Relaxed point defects in ThCoC (P42/mmc)

Each is one defect in a periodic cell, named by the atoms that it adds and removes. Nearby atoms may have rearranged, and its site needn't be the most stable one. Unless it was free, the lattice is the bulk crystal's, which may come from another functional.

Cu in place of one Th atom (C20Co20CuTh19), relaxed in r2SCAN:
60
Lattice="7.3367 -3.6684 7.4027 -3.6684 -7.3367 7.4027 7.3367 -22.0102 14.8055" pbc="T T T"
C 1.808 -3.663 3.692
Th 3.635 -3.64 5.546
Co 5.5 -5.563 7.305
Co 1.837 -9.198 7.399
C 3.667 -9.187 7.386
C 3.673 -5.507 7.388
Th -0.002 -11.051 9.264
Th 3.655 -11.011 9.256
Th 3.622 -7.347 9.265
Th 7.285 -7.134 9.269
C 5.584 -14.681 11.036
C 1.873 -14.658 11.103
Co 1.856 -12.829 11.126
Co 5.547 -12.849 11.069
C 1.839 -10.999 11.139
C 5.485 -11.019 11.123
Co 1.806 -9.172 11.121
Co 5.469 -9.186 11.114
Co 9.151 -9.168 11.094
Th 3.72 -14.691 12.921
Th 7.343 -11.033 12.95
Th 0.022 -14.672 12.96
Th 7.327 -14.723 12.973
Th 3.666 -11.02 13.075
C 3.66 -12.89 14.731
Co 5.508 -20.168 14.828
C 3.668 -20.131 14.792
C 7.326 -16.564 14.837
Co 1.829 -16.477 14.823
C 3.661 -16.453 14.839
Co 9.165 -16.539 14.804
Co 5.489 -12.875 14.778
C 7.333 -12.873 14.809
C 7.342 -20.269 14.941
Co 5.489 -16.512 14.856
Th 3.9 -22.001 16.628
Th 11.075 -18.334 16.639
Cu 7.894 -21.475 16.665
Th 7.351 -18.434 16.703
Th 3.654 -18.286 16.656
C 9.097 -21.997 18.389
Co 9.143 -23.832 18.473
Co 9.16 -20.161 18.46
C 5.498 -18.348 18.511
Co 5.422 -23.861 18.604
C 5.47 -22.03 18.578
Co 5.485 -20.195 18.555
Th 7.332 -22.016 20.243
Th 10.939 -21.972 20.331
Th 3.608 -25.752 20.414
Th 7.304 -25.702 20.359
C 7.349 -27.524 22.207
Co 9.18 -27.509 22.211
C 7.33 -23.834 22.18
Co 9.167 -23.821 22.197
Co 5.513 -27.562 22.258
Th 7.26 -29.374 24.029
C 12.776 -29.362 25.946
C 9.131 -29.347 25.915
Co 9.2 -27.517 25.861

Cu in place of one Co atom (C20Co19CuTh20, net moment 0.8 μB), relaxed in r2SCAN:
60
Lattice="7.3367 -3.6684 7.4027 -3.6684 -7.3367 7.4027 7.3367 -22.0102 14.8055" pbc="T T T"
C 1.839 -3.666 3.696
Th 3.668 -3.668 5.549
C 0.014 -9.168 7.403
Co 1.845 -9.171 7.403
C 3.674 -9.174 7.402
Co 1.903 -5.505 7.402
C 3.723 -5.507 7.403
Co 5.535 -5.503 7.404
Th 0 -11.005 9.248
Th 3.667 -11.008 9.254
Th 3.679 -7.342 9.257
Th 7.338 -7.334 9.254
C 5.508 -14.668 11.11
Co -1.828 -12.84 11.105
Co 1.833 -12.842 11.099
Co 5.503 -12.835 11.109
C 1.83 -11.007 11.099
C 5.501 -11.005 11.119
Co 1.828 -9.17 11.105
Co 5.503 -9.171 11.144
Th 0.013 -14.678 12.952
Th 3.672 -14.671 12.955
Th 7.337 -14.673 12.961
Th 3.647 -11.012 12.953
Th 7.362 -11.012 12.954
Co 5.434 -20.174 14.804
C 7.272 -20.177 14.803
Co 1.834 -16.508 14.807
C 3.662 -16.504 14.805
Co 5.492 -16.507 14.806
C 7.322 -16.511 14.805
Co 9.152 -16.526 14.806
C 3.696 -12.838 14.805
Co 5.521 -12.82 14.806
Th 3.668 -22.01 16.661
Th 7.315 -22.015 16.657
Th 3.658 -18.337 16.66
Th 7.316 -18.336 16.655
Th 11.026 -18.337 16.657
C 5.504 -25.679 18.522
Co 1.835 -23.841 18.506
Co 5.502 -23.849 18.512
Co 9.172 -23.841 18.501
C 5.498 -22.015 18.513
C 9.167 -22.01 18.496
Co 5.501 -20.179 18.506
Co 9.171 -20.176 18.464
C 5.504 -18.344 18.505
C 9.175 -18.342 18.496
Th 3.643 -25.672 20.357
Th 7.358 -25.672 20.355
Th 7.333 -22.012 20.357
Th 10.993 -22.006 20.355
Cu 5.503 -27.513 22.212
C 7.402 -27.512 22.206
C 7.309 -23.846 22.208
Co 9.138 -23.844 22.209
C 10.95 -23.84 22.208
Th 7.358 -29.353 24.058
C 9.169 -29.345 25.908

Cu in place of one C atom (C19Co20CuTh20), relaxed in r2SCAN:
60
Lattice="7.3367 -3.6684 7.4027 -3.6684 -7.3367 7.4027 7.3367 -22.0102 14.8055" pbc="T T T"
Co 1.846 -5.497 3.724
C 1.838 -3.666 3.717
Th 3.677 -3.673 5.55
Co 1.856 -9.153 7.407
C 3.673 -9.169 7.405
C 0.049 -9.141 7.406
Co 2.058 -5.506 7.406
C 3.858 -5.504 7.403
Co 5.64 -5.52 7.405
Th 3.647 -10.999 9.238
Th 3.698 -7.338 9.238
Th -0.014 -10.961 9.254
Th 7.359 -7.377 9.254
C 1.857 -14.672 11.12
C 5.507 -14.671 11.095
Co 1.837 -12.838 11.105
Co 5.499 -12.842 11.085
C 1.821 -11.002 11.091
C 5.511 -11.007 11.086
Co 1.831 -9.165 11.093
Co 5.514 -9.173 11.093
C 5.524 -7.336 11.091
Th 3.68 -11.13 12.867
Th 0.031 -14.677 12.971
Th 3.689 -14.717 12.958
Th 7.325 -14.626 12.957
Th 7.355 -10.987 12.953
Co 5.124 -20.166 14.809
Cu 7.341 -20.174 14.802
Co 1.82 -16.521 14.809
C 3.628 -16.533 14.809
Co 5.444 -16.515 14.807
C 7.236 -16.475 14.806
Co 9.042 -16.485 14.808
C 3.778 -12.868 14.806
Co 5.569 -12.828 14.807
Th 7.349 -22.13 16.744
Th 3.677 -22.016 16.659
Th 3.661 -18.355 16.664
Th 11.005 -18.331 16.659
Th 7.332 -18.218 16.744
Co 5.509 -23.842 18.507
Co 9.168 -23.845 18.529
C 5.488 -22.007 18.522
C 9.177 -22.009 18.53
Co 5.501 -20.172 18.52
Co 9.181 -20.176 18.52
C 5.504 -18.339 18.53
Th 3.665 -25.55 20.27
Th 7.337 -25.669 20.356
Th 7.314 -22.002 20.374
Th 10.995 -22.023 20.356
Co 5.889 -27.514 22.212
C 7.646 -27.5 22.208
C 10.705 -23.853 22.208
C 7.156 -23.838 22.208
Co 8.957 -23.836 22.211
Th 7.352 -29.328 24.066
C 9.17 -29.341 25.892
Co 9.182 -27.505 25.89
